Relaxed surfaces of GaAsO4 (Cmcm)

Miller indices refer to the conventional cell with roughly a = 5.5 Å, b = 8.1 Å, c = 6.2 Å. A slab's termination, or an adsorbate's site, needn't be the most stable one. Unless it was free, the lattice is the bulk crystal's, which may come from another functional.

A (112) slab (10 As, 10 Ga and 40 O atoms), relaxed in r2SCAN:
60
Lattice="4.7997 0 0 -1.2836 10.8952 0 0 0 25.6264" pbc="T T F"
O 3.229 3.444 6.547
O 0.361 1.275 6.644
O 3.211 6.381 7.008
O -0.768 9.046 7.028
As -0.212 2.763 7.285
O 0.76 4.141 7.34
Ga 2.447 4.798 7.583
Ga -1.231 10.677 7.728
As -0.846 7.595 7.927
O 0.731 7.154 8.312
O 1.808 10.368 8.261
O 3.949 2.247 8.745
O 3.154 7.971 9.361
O 0.835 0.093 9.474
O 2.449 5.179 9.489
O 1.513 2.68 9.829
As 1.194 10.542 9.817
Ga 1.576 7.276 10.02
Ga -0.057 1.778 10.381
As 2.3 3.896 10.637
O 1.113 9.105 10.74
O 3.194 0.755 10.814
O 0.176 6.434 10.91
O 3.908 3.482 11.079
O 1.546 4.385 12.029
O 2.636 7.351 12.038
O 0.596 1.668 12.267
As -0.553 6.878 12.346
O 3.305 9.973 12.393
Ga 0 3.572 12.813
Ga 1.758 9.02 12.813
O 0.211 8.067 13.233
As 0.553 0.267 13.28
O -0.596 5.477 13.36
O 3.253 2.759 13.597
O 0.88 10.689 13.589
O 0.891 3.662 14.548
O 4.624 0.71 14.717
O 1.606 6.389 14.812
O 2.403 8.935 14.886
As 2.499 3.249 14.99
Ga 0.057 5.367 15.245
Ga 1.94 10.764 15.606
O 3.287 4.465 15.797
As 2.322 7.498 15.809
O 2.351 1.965 16.137
O 3.964 7.052 16.153
O 0.362 10.069 16.265
O 0.851 4.897 16.881
O 2.785 10.886 17.314
O 1.708 7.672 17.366
As -0.437 10.445 17.699
Ga -0.053 7.363 17.898
Ga 2.353 2.346 18.043
O 4.04 3.004 18.286
As 0.212 4.382 18.342
O 1.588 0.764 18.618
O -0.515 8.994 18.598
O -0.361 5.869 18.983
O 1.571 3.701 19.079

A (001) slab (8 As, 8 Ga and 32 O atoms), relaxed in r2SCAN:
48
Lattice="4.7997 0 0 -1.2836 8.9323 0 0 0 26.4173" pbc="T T F"
O 1.142 0.35 6.569
O 2.642 6.693 6.685
Ga 3.192 8.38 7.168
O 1.749 2.878 7.591
O -0.219 4.928 7.628
O 3.487 0.823 7.813
As 1.851 1.228 7.851
As 3.334 5.933 8.079
O -0.843 7.43 8.708
Ga 0.927 4.02 8.79
O 2.243 5.252 9.132
O 1.171 0.953 9.349
O -0.192 3.379 10.017
O 1.921 7.943 10.285
Ga -1.21 8.751 10.327
O 4.332 1.156 11.61
As 4.18 2.861 11.572
O 2.56 3.244 11.688
O 1.093 5.694 11.686
As 1.268 7.346 11.733
O -0.345 7.947 11.752
O 0.19 3.424 12.902
Ga 1.763 4.42 12.961
O 2.01 7.917 13.102
O 3.264 5.482 13.316
Ga -0.005 0.046 13.457
O 1.569 1.042 13.516
O 3.997 1.223 14.729
O 0.819 5.452 14.666
As -0.794 6.053 14.684
O -0.619 7.705 14.732
As 2.378 1.605 14.845
O 2.226 3.31 14.808
Ga 1.685 4.647 16.091
O 3.353 5.455 16.132
O 1.951 1.087 16.4
O 0.587 3.513 17.069
O 3.032 8.147 17.285
Ga 0.831 0.447 17.627
O 1.318 5.969 17.709
As 1.941 7.465 18.338
As -0.093 3.238 18.567
O 3.071 3.644 18.604
O 0.009 1.588 18.826
O 0.694 8.47 18.79
Ga 2.082 5.018 19.249
O 2.632 6.706 19.732
O 0.616 4.116 19.849
